Relaxed structures from a DFT study of the reaction H* + H* → H2(g) (recombinative desorption) at neighbouring atoms of two dimers in one row (Ge-H and Ge-H) on otherwise clean Ge(001)-2×1

They can include metastable forms and reference structures, such as a clean host or a free molecule. Learned potentials proposed many of the starting structures, and made any amorphous part.

A slab (Ge112H34), relaxed in r2SCAN+rVV10 with the first 64 atoms held:
146
Lattice="16.001 0 0 0 16.001 0 0 0 22.5" pbc="T T F"
H 2 0.829 6
H 6 0.829 6
H 10.001 0.829 6
H 14.001 0.829 6
H 2 3.171 6
H 6 3.171 6
H 10.001 3.171 6
H 14.001 3.171 6
H 2 4.829 6
H 6 4.829 6
H 10.001 4.829 6
H 14.001 4.829 6
H 2 7.171 6
H 6 7.171 6
H 10.001 7.171 6
H 14.001 7.171 6
H 2 8.83 6
H 6 8.83 6
H 10.001 8.83 6
H 14.001 8.83 6
H 2 11.172 6
H 6 11.172 6
H 10.001 11.172 6
H 14.001 11.172 6
H 2 12.83 6
H 6 12.83 6
H 10.001 12.83 6
H 14.001 12.83 6
H 2 15.172 6
H 6 15.172 6
H 10.001 15.172 6
H 14.001 15.172 6
Ge 2 2 7
Ge 6 2 7
Ge 10.001 2 7
Ge 14.001 2 7
Ge 2 6 7
Ge 6 6 7
Ge 10.001 6 7
Ge 14.001 6 7
Ge 2 10.001 7
Ge 6 10.001 7
Ge 10.001 10.001 7
Ge 14.001 10.001 7
Ge 2 14.001 7
Ge 6 14.001 7
Ge 10.001 14.001 7
Ge 14.001 14.001 7
Ge 0 2 8.414
Ge 4 2 8.414
Ge 8.001 2 8.414
Ge 12.001 2 8.414
Ge 0 6 8.414
Ge 4 6 8.414
Ge 8.001 6 8.414
Ge 12.001 6 8.414
Ge 0 10.001 8.414
Ge 4 10.001 8.414
Ge 8.001 10.001 8.414
Ge 12.001 10.001 8.414
Ge 0 14.001 8.414
Ge 4 14.001 8.414
Ge 8.001 14.001 8.414
Ge 12.001 14.001 8.414
Ge 4.055 0.002 9.817
Ge 7.981 -0.001 9.821
Ge 12.063 0 9.821
Ge 15.987 0.002 9.821
Ge 4.017 4.002 9.829
Ge 7.942 4 9.829
Ge 12.01 3.996 9.826
Ge 15.935 4.001 9.824
Ge 4.065 7.998 9.822
Ge 7.992 8.005 9.834
Ge 12.06 8.002 9.826
Ge 15.99 7.999 9.824
Ge 4.014 12 9.824
Ge 7.942 12 9.821
Ge 12.021 12.001 9.819
Ge 15.939 12 9.822
Ge 2.028 0.003 11.143
Ge 10.028 0.009 11.138
Ge 1.966 4.003 11.144
Ge 2.035 7.998 11.143
Ge 1.968 11.999 11.145
Ge 9.98 11.982 11.134
Ge 9.972 4.01 11.155
Ge 10.041 7.991 11.165
Ge 6.019 0.015 11.317
Ge 14.031 0.009 11.323
Ge 5.975 4.016 11.337
Ge 13.967 4.004 11.329
Ge 6.026 7.988 11.33
Ge 14.032 7.989 11.322
Ge 5.976 11.99 11.325
Ge 13.972 11.995 11.328
Ge 1.996 2.002 12.533
Ge 10.004 1.995 12.54
Ge 1.997 6 12.538
Ge 1.996 9.999 12.534
Ge 9.97 10.013 12.543
Ge 1.995 14.002 12.528
Ge 9.998 13.992 12.496
Ge 9.97 5.991 12.552
Ge 5.991 2.007 12.787
Ge 13.996 2.004 12.789
Ge 6.025 6.005 12.82
Ge 13.977 5.998 12.797
Ge 5.986 9.99 12.785
Ge 13.998 9.987 12.781
Ge 5.959 14.009 12.757
Ge 14.012 14.007 12.773
Ge 3.907 1.879 14.128
Ge 11.912 1.888 14.136
Ge 0.081 2.132 14.127
Ge 8.072 2.175 14.131
Ge 0.073 5.867 14.124
Ge 8.123 5.949 14.145
Ge 3.918 6.135 14.128
Ge 11.89 6.145 14.136
Ge 11.915 9.79 14.118
Ge 3.907 9.864 14.131
Ge 8.08 9.93 14.095
Ge 0.08 10.12 14.122
Ge 0.086 13.873 14.124
Ge 8.059 14.007 14.053
Ge 3.899 14.134 14.13
Ge 11.915 14.152 14.085
Ge 0.981 0.003 14.912
Ge 9.011 0.077 14.928
Ge 3.01 4.011 14.915
Ge 10.989 4.018 14.908
Ge 0.978 7.991 14.915
Ge 3.009 11.996 14.909
Ge 11.202 11.971 14.885
Ge 8.73 11.985 15.261
Ge 8.808 7.968 15.377
Ge 3.373 0.007 15.743
Ge 0.618 4.002 15.74
Ge 8.61 4.043 15.724
Ge 3.368 7.997 15.747
Ge 0.616 11.996 15.733
Ge 11.403 15.999 15.737
Ge 11.355 7.983 15.786
H 8.093 8.008 16.745
H 8.403 12.044 16.763

A slab (Ge112H36), relaxed in r2SCAN+rVV10 with the first 64 atoms held:
148
Lattice="16.001 0 0 0 16.001 0 0 0 25" pbc="T T F"
H 2 0.829 6
H 6 0.829 6
H 10.001 0.829 6
H 14.001 0.829 6
H 2 3.171 6
H 6 3.171 6
H 10.001 3.171 6
H 14.001 3.171 6
H 2 4.829 6
H 6 4.829 6
H 10.001 4.829 6
H 14.001 4.829 6
H 2 7.171 6
H 6 7.171 6
H 10.001 7.171 6
H 14.001 7.171 6
H 2 8.83 6
H 6 8.83 6
H 10.001 8.83 6
H 14.001 8.83 6
H 2 11.172 6
H 6 11.172 6
H 10.001 11.172 6
H 14.001 11.172 6
H 2 12.83 6
H 6 12.83 6
H 10.001 12.83 6
H 14.001 12.83 6
H 2 15.172 6
H 6 15.172 6
H 10.001 15.172 6
H 14.001 15.172 6
Ge 2 2 7
Ge 6 2 7
Ge 10.001 2 7
Ge 14.001 2 7
Ge 2 6 7
Ge 6 6 7
Ge 10.001 6 7
Ge 14.001 6 7
Ge 2 10.001 7
Ge 6 10.001 7
Ge 10.001 10.001 7
Ge 14.001 10.001 7
Ge 2 14.001 7
Ge 6 14.001 7
Ge 10.001 14.001 7
Ge 14.001 14.001 7
Ge 0 2 8.414
Ge 4 2 8.414
Ge 8.001 2 8.414
Ge 12.001 2 8.414
Ge 0 6 8.414
Ge 4 6 8.414
Ge 8.001 6 8.414
Ge 12.001 6 8.414
Ge 0 10.001 8.414
Ge 4 10.001 8.414
Ge 8.001 10.001 8.414
Ge 12.001 10.001 8.414
Ge 0 14.001 8.414
Ge 4 14.001 8.414
Ge 8.001 14.001 8.414
Ge 12.001 14.001 8.414
Ge 4.059 0.001 9.821
Ge 7.987 0.004 9.822
Ge 12.058 0.001 9.825
Ge 15.982 0 9.828
Ge 4.019 4 9.828
Ge 7.942 3.999 9.825
Ge 12.014 3.996 9.822
Ge 15.942 3.999 9.821
Ge 4.061 8 9.824
Ge 7.981 7.999 9.819
Ge 12.048 8 9.822
Ge 15.985 8.001 9.827
Ge 4.016 12 9.826
Ge 7.953 12.001 9.822
Ge 12.02 12.002 9.819
Ge 15.94 12.002 9.823
Ge 2.03 0.001 11.144
Ge 10.025 -0.001 11.147
Ge 1.971 4.001 11.143
Ge 9.975 4 11.148
Ge 2.031 8 11.147
Ge 10.016 8.002 11.143
Ge 1.969 12 11.146
Ge 9.985 11.997 11.142
Ge 6.027 0.007 11.321
Ge 5.978 4.008 11.337
Ge 13.973 3.994 11.322
Ge 6.027 7.994 11.329
Ge 14.017 8.006 11.323
Ge 5.983 11.995 11.322
Ge 13.974 12.007 11.328
Ge 14.023 15.994 11.336
Ge 2 2.001 12.533
Ge 10.002 1.999 12.545
Ge 2 5.999 12.536
Ge 9.964 5.997 12.514
Ge 1.999 10.001 12.538
Ge 10 9.999 12.507
Ge 1.999 14.002 12.534
Ge 10.036 14.003 12.511
Ge 5.997 2.001 12.792
Ge 14.004 2 12.791
Ge 6.017 6.001 12.809
Ge 14.014 5.998 12.772
Ge 5.999 9.999 12.785
Ge 14.001 10.002 12.784
Ge 5.986 14.003 12.77
Ge 13.982 14 12.807
Ge 3.911 1.874 14.129
Ge 11.923 1.855 14.144
Ge 0.088 2.126 14.129
Ge 8.079 2.149 14.143
Ge 0.087 5.868 14.132
Ge 8.124 5.911 14.123
Ge 11.904 6.024 14.067
Ge 3.917 6.133 14.127
Ge 3.916 9.87 14.131
Ge 8.118 9.999 14.064
Ge 11.882 10.004 14.064
Ge 0.083 10.129 14.131
Ge 0.081 13.868 14.126
Ge 8.097 13.98 14.062
Ge 3.912 14.133 14.131
Ge 11.876 14.092 14.121
Ge 9.041 0.053 14.935
Ge 3.013 4.006 14.916
Ge 10.959 3.951 14.938
Ge 0.983 8 14.917
Ge 3.015 12 14.915
Ge 0.985 15.995 14.913
Ge 8.716 7.977 15.314
Ge 11.211 8.01 15.329
Ge 8.789 11.994 15.326
Ge 11.283 12.026 15.31
Ge 3.376 0.003 15.744
Ge 0.621 3.996 15.745
Ge 8.578 4.03 15.741
Ge 3.374 7.999 15.744
Ge 0.624 12.002 15.743
Ge 11.423 15.973 15.739
H 8.217 8.015 16.769
H 11.775 7.987 16.76
H 8.228 12.016 16.758
H 11.782 11.988 16.765

A slab (Ge112H34), relaxed in r2SCAN+rVV10 with the first 64 atoms held:
146
Lattice="16.001 0 0 0 16.001 0 0 0 25" pbc="T T F"
H 2 0.829 6
H 6 0.829 6
H 10.001 0.829 6
H 14.001 0.829 6
H 2 3.171 6
H 6 3.171 6
H 10.001 3.171 6
H 14.001 3.171 6
H 2 4.829 6
H 6 4.829 6
H 10.001 4.829 6
H 14.001 4.829 6
H 2 7.171 6
H 6 7.171 6
H 10.001 7.171 6
H 14.001 7.171 6
H 2 8.83 6
H 6 8.83 6
H 10.001 8.83 6
H 14.001 8.83 6
H 2 11.172 6
H 6 11.172 6
H 10.001 11.172 6
H 14.001 11.172 6
H 2 12.83 6
H 6 12.83 6
H 10.001 12.83 6
H 14.001 12.83 6
H 2 15.172 6
H 6 15.172 6
H 10.001 15.172 6
H 14.001 15.172 6
Ge 2 2 7
Ge 6 2 7
Ge 10.001 2 7
Ge 14.001 2 7
Ge 2 6 7
Ge 6 6 7
Ge 10.001 6 7
Ge 14.001 6 7
Ge 2 10.001 7
Ge 6 10.001 7
Ge 10.001 10.001 7
Ge 14.001 10.001 7
Ge 2 14.001 7
Ge 6 14.001 7
Ge 10.001 14.001 7
Ge 14.001 14.001 7
Ge 0 2 8.414
Ge 4 2 8.414
Ge 8.001 2 8.414
Ge 12.001 2 8.414
Ge 0 6 8.414
Ge 4 6 8.414
Ge 8.001 6 8.414
Ge 12.001 6 8.414
Ge 0 10.001 8.414
Ge 4 10.001 8.414
Ge 8.001 10.001 8.414
Ge 12.001 10.001 8.414
Ge 0 14.001 8.414
Ge 4 14.001 8.414
Ge 8.001 14.001 8.414
Ge 12.001 14.001 8.414
Ge 4.055 0.002 9.817
Ge 7.981 -0.001 9.821
Ge 12.062 0 9.821
Ge 15.987 0.002 9.821
Ge 4.016 4.002 9.829
Ge 7.942 4 9.829
Ge 12.01 3.996 9.826
Ge 15.935 4.001 9.825
Ge 4.066 7.999 9.822
Ge 7.994 8.004 9.833
Ge 12.06 8.002 9.826
Ge 15.991 7.999 9.824
Ge 4.014 11.999 9.825
Ge 7.943 12 9.821
Ge 12.022 12.001 9.819
Ge 15.94 12 9.822
Ge 2.028 0.003 11.143
Ge 10.027 0.004 11.138
Ge 1.966 4.003 11.144
Ge 2.036 7.999 11.143
Ge 1.969 11.999 11.145
Ge 9.981 11.982 11.135
Ge 9.972 4.002 11.156
Ge 10.041 7.988 11.166
Ge 6.019 0.014 11.317
Ge 14.031 0.009 11.323
Ge 5.975 4.015 11.338
Ge 13.966 4.004 11.33
Ge 6.027 7.989 11.329
Ge 14.033 7.991 11.321
Ge 5.976 11.992 11.326
Ge 13.972 11.997 11.328
Ge 1.995 2.001 12.533
Ge 10.001 1.987 12.541
Ge 1.998 6.001 12.538
Ge 1.996 9.999 12.535
Ge 9.972 10.011 12.542
Ge 1.995 14.002 12.528
Ge 9.999 13.989 12.5
Ge 9.969 5.986 12.553
Ge 5.99 2.007 12.788
Ge 13.994 2.004 12.79
Ge 6.024 6.006 12.819
Ge 13.978 6.001 12.796
Ge 5.986 9.991 12.785
Ge 13.999 9.988 12.78
Ge 5.96 14.01 12.759
Ge 14.011 14.009 12.773
Ge 3.906 1.879 14.128
Ge 11.908 1.892 14.133
Ge 0.08 2.133 14.127
Ge 8.07 2.173 14.133
Ge 0.073 5.87 14.123
Ge 8.122 5.946 14.145
Ge 3.917 6.136 14.129
Ge 11.891 6.152 14.137
Ge 11.915 9.8 14.117
Ge 3.908 9.866 14.132
Ge 8.082 9.934 14.094
Ge 0.08 10.123 14.123
Ge 0.086 13.875 14.123
Ge 8.06 14.008 14.055
Ge 3.898 14.135 14.131
Ge 11.917 14.161 14.089
Ge 0.98 0.005 14.914
Ge 9.007 0.077 14.936
Ge 3.01 4.011 14.915
Ge 10.988 4.026 14.903
Ge 0.978 7.994 14.915
Ge 3.008 11.997 14.911
Ge 11.206 11.981 14.889
Ge 8.732 11.988 15.264
Ge 8.807 7.969 15.373
Ge 3.372 0.008 15.744
Ge 11.402 0.006 15.743
Ge 0.618 4.003 15.739
Ge 8.611 4.042 15.724
Ge 3.369 7.998 15.747
Ge 0.614 11.998 15.733
Ge 11.355 7.991 15.786
H 8.086 8.006 16.739
H 8.408 12.044 16.766
